Relaxed structures from a DFT study of 4H-SiC (P63mc) with B on 6.25% of the Si sites (3.0×10²¹ cm⁻³); periodic array of neutral dopants, site beside 4 C (hexagonal), at the undoped r2SCAN lattice

They can include metastable forms, forms that only their symmetry keeps from distorting, and reference structures, such as a clean host or a free molecule. Many lattices were held, and may come from another functional.

A doped cell (BSi15C16), relaxed in r2SCAN on the undoped crystal's lattice:
{"group": "P3m1", "cell": {"a": 6.156, "c": 10.077}, "sites": [["B", "1a", 0, 0, 0.0053], ["C", "1a", 0, 0, 0.1749], ["C", "1a", 0, 0, 0.6863], ["C", "1b", "1/3", "2/3", 0.9379], ["C", "1c", "2/3", "1/3", 0.4379], ["C", "3d", 0.1662, 0.3324, 0.4365], ["C", "3d", 0.3164, 0.1582, 0.9415], ["C", "3d", 0.5001, 0.0002, 0.1871], ["C", "3d", 0.5002, 0.0005, 0.6882], ["Si", "1a", 0, 0, 0.4998], ["Si", "1b", "1/3", "2/3", 0.7507], ["Si", "1c", "2/3", "1/3", 0.2501], ["Si", "3d", 0.1648, 0.3297, 0.2471], ["Si", "3d", 0.3298, 0.1649, 0.7535], ["Si", "3d", 0.5, 0.0001, 0.4999], ["Si", "3d", 0.5004, 0.0008, 0.0006]]}

A doped cell (BSi15C16), relaxed in r2SCAN on the undoped crystal's lattice:
{"group": "P3m1", "cell": {"a": 6.156, "c": 10.077}, "sites": [["B", "1c", "2/3", "1/3", 0.2534], ["C", "1a", 0, 0, 0.1867], ["C", "1a", 0, 0, 0.6877], ["C", "1b", "1/3", "2/3", 0.9409], ["C", "1c", "2/3", "1/3", 0.4256], ["C", "3d", 0.1663, 0.3326, 0.4379], ["C", "3d", 0.3337, 0.1669, 0.938], ["C", "3d", 0.5005, 0.0009, 0.686], ["C", "3d", 0.5083, 0.0166, 0.1915], ["Si", "1a", 0, 0, 0.5002], ["Si", "1a", 0, 0, 0.9998], ["Si", "1b", "1/3", "2/3", 0.75], ["Si", "3d", 0.1666, 0.3333, 0.2503], ["Si", "3d", 0.334, 0.167, 0.7499], ["Si", "3d", 0.5016, 0.0031, 0.004], ["Si", "3d", 0.5019, 0.0038, 0.4966]]}
